Relaxed surfaces of LuSI (Pmmn)

Miller indices refer to the conventional cell with roughly a = 4.1 Å, b = 5.3 Å, c = 10.1 Å. A slab's termination, or an adsorbate's site, needn't be the most stable one. Unless it was free, the lattice is the bulk crystal's, which may come from another functional.

A (001) slab (4 I, 4 Lu and 4 S atoms), relaxed in r2SCAN:
12
Lattice="4.0773 0 0 0 5.2474 0 0 0 31.3331" pbc="T T F"
I 3.058 3.936 7.621
Lu 1.019 3.936 9.798
S 1.019 1.312 10.227
S 3.058 3.936 11.544
Lu 3.058 1.312 11.973
I 1.019 1.312 14.15
I 3.058 3.936 17.183
Lu 1.019 3.936 19.36
S 1.019 1.312 19.789
S 3.058 3.936 21.106
Lu 3.058 1.312 21.535
I 1.019 1.312 23.712
